Relaxed point defects in Cs2AgRhCl6 (Fm-3m)

Each is one defect in a periodic cell, named by the atoms that it adds and removes. Nearby atoms may have rearranged, and its site needn't be the most stable one. Unless it was free, the lattice is the bulk crystal's, which may come from another functional.

One interstitial H atom (Ag5Cl30Cs10HRh5, charge +1), loosely relaxed in r2SCAN+rVV10:
51
Lattice="0 10.0921 0 -10.0921 5.0461 -5.0461 -5.0461 5.0461 10.0921" pbc="T T T"
Cl -10.055 15.082 -2.686
Cl -5.107 5.026 -2.41
Cs -7.567 7.614 -2.432
Cl -10.092 10.081 -2.329
Cs -7.638 12.532 -2.312
Cl -2.663 5.052 -0.059
Rh -5.047 5.049 -0.014
Ag -0.039 4.981 0
Cl -7.425 5.057 0.033
Cl -5.031 7.429 -0.024
Cl -10.101 7.706 0.008
Cl -12.504 10.086 -0.011
Rh -10.132 10.082 0.045
Ag -5.053 10.093 0.001
Cl -2.32 10.071 -0.021
Cl -5.031 12.761 0.015
Ag -10.071 15.133 0.01
Cl -7.753 10.086 0.116
Cl -10.137 12.462 0.071
Cs -12.681 17.571 2.333
Cl -5.03 5.059 2.356
Cl -10.198 10.07 2.44
Cs -2.499 2.529 2.488
Cs -2.509 7.534 2.496
Cs -7.581 7.575 2.528
Cs -12.627 12.662 2.466
Cs -7.583 12.654 2.55
Cl -5.013 10.075 2.62
Cl -10.159 15.198 2.697
Ag -5.103 5.043 5.019
Cl -5.005 7.7 5.016
Cl -12.702 9.989 5.047
Cl -7.348 10.049 5.026
Rh -4.999 10.077 5.001
Cl -2.625 10.074 4.954
Cl -15.031 12.39 5.043
Cl -5.059 12.464 4.974
Cl -15.092 17.745 5.027
Cl -10.409 7.549 5.071
H -12.147 8.774 5.052
Ag -9.863 10.242 5.055
Cl -10.115 12.864 5.067
Cl -12.561 15.117 5.081
Rh -10.2 15.218 5.069
Cl -7.812 15.289 5.059
Cl -5.032 10.086 7.382
Cs -7.57 12.633 7.534
Cl -10.14 15.208 7.456
Cs -7.558 7.583 7.575
Cl -5.007 4.997 7.7
Rh -5.05 15.058 10.08

One interstitial H atom (Ag5Cl30Cs10HRh5, charge -1), loosely relaxed in r2SCAN+rVV10:
51
Lattice="0 10.0921 0 -10.0921 5.0461 -5.0461 -5.0461 5.0461 10.0921" pbc="T T T"
H -10.042 15.178 -3.789
Cs -7.591 7.543 -2.507
Cs -7.589 12.68 -2.509
Cl -4.999 5.06 -2.388
Cl -10.032 10.113 -2.356
Cl -10.045 15.149 -2.017
Cl -2.579 5.062 -0.066
Cl -2.349 10.111 -0.075
Rh -4.958 5.064 -0.015
Cl -4.971 7.436 -0.007
Cl -12.389 10.111 -0.015
Rh -10.038 10.113 0.028
Cl -7.646 10.114 0.027
Ag -4.992 10.111 -0.005
Cl -4.975 12.786 -0.005
Cl -7.302 5.064 0.077
Cl -10.052 7.76 0.066
Cl -10.056 12.465 0.069
Ag -9.989 15.169 0.373
Cl -4.894 5.067 2.348
Cl -10.068 10.114 2.405
Cs -2.412 2.489 2.519
Cs -7.546 7.606 2.531
Cs -2.412 7.636 2.517
Cs -12.684 12.584 2.475
Cs -7.544 12.614 2.53
Cs -12.677 17.725 2.475
Cl -5.026 10.104 2.624
Cl -10.276 15.133 2.77
Ag -5.043 5.064 4.827
Cl -12.733 10.117 4.921
Cl -5.044 7.75 4.977
Ag -10.1 10.112 5.049
Cl -7.453 10.111 4.998
Rh -5.059 10.11 5
Cl -5.045 12.469 4.976
Ag -15.111 15.166 5.023
Cl -7.781 15.156 4.982
Cl -10.12 7.438 5.059
Cl -2.723 10.109 5.05
Cl -10.118 12.784 5.072
Cl -12.508 15.158 5.144
Rh -10.134 15.156 5.104
Cl -5.076 5.057 7.273
Cl -5.064 10.115 7.371
Cs -7.523 7.565 7.506
Cs -7.524 12.659 7.511
Cl -10.082 15.166 7.457
Rh -5.014 5.074 9.843
Cl -5.038 7.452 9.984
Cl -5.028 12.783 9.987

One interstitial H atom (Ag5Cl30Cs10HRh5, atomic moments summing to 0.9 μB), relaxed in r2SCAN+rVV10:
51
Lattice="0 10.0921 0 -10.0921 5.0461 -5.0461 -5.0461 5.0461 10.0921" pbc="T T T"
H -10.619 15.391 -3.621
Cs -7.514 7.604 -2.525
Cs -7.508 12.596 -2.525
Cl -5.022 5.056 -2.396
Cl -10.047 10.108 -2.384
Cl -9.952 15.124 -2.322
Cl -2.33 10.085 -0.051
Cl -7.379 5.059 -0.005
Rh -5.009 5.061 -0.024
Cl -2.627 5.058 -0.018
Cl -5.007 7.434 -0.011
Cl -10.057 7.742 -0.006
Cl -12.418 10.113 -0.01
Rh -10.055 10.112 -0.001
Cl -7.673 10.11 0.005
Ag -5.009 10.107 -0.002
Cl -10.055 12.483 0.001
Cl -5.002 12.779 -0.009
Ag -10.08 15.163 0.217
Cl -5.013 5.068 2.352
Cl -10.075 10.113 2.379
Cs -2.503 2.573 2.519
Cs -7.544 7.593 2.519
Cs -2.487 7.563 2.51
Cs -12.612 12.63 2.494
Cs -7.541 12.627 2.519
Cs -12.61 17.682 2.489
Cl -4.992 10.113 2.628
Cl -10.076 15.151 2.725
Ag -5.021 5.064 4.932
Cl -5.016 7.744 4.998
Cl -12.715 10.098 4.988
Ag -10.053 10.107 5.036
Cl -7.404 10.108 5.008
Rh -5.023 10.111 5.011
Cl -2.659 10.112 5.004
Cl -15.088 12.481 5.017
Cl -5.021 12.482 5.012
Ag -15.11 15.14 5.024
Cl -7.716 15.154 5.039
Cl -15.085 17.802 5.015
Cl -10.081 7.435 5.056
Cl -10.077 12.777 5.054
Cl -12.459 15.15 5.06
Rh -10.077 15.152 5.08
Cl -5.029 10.109 7.388
Cl -10.06 15.151 7.448
Cl -5.08 5.093 7.461
Cs -7.537 7.595 7.54
Cs -7.532 12.621 7.538
Rh -4.98 5.042 9.943
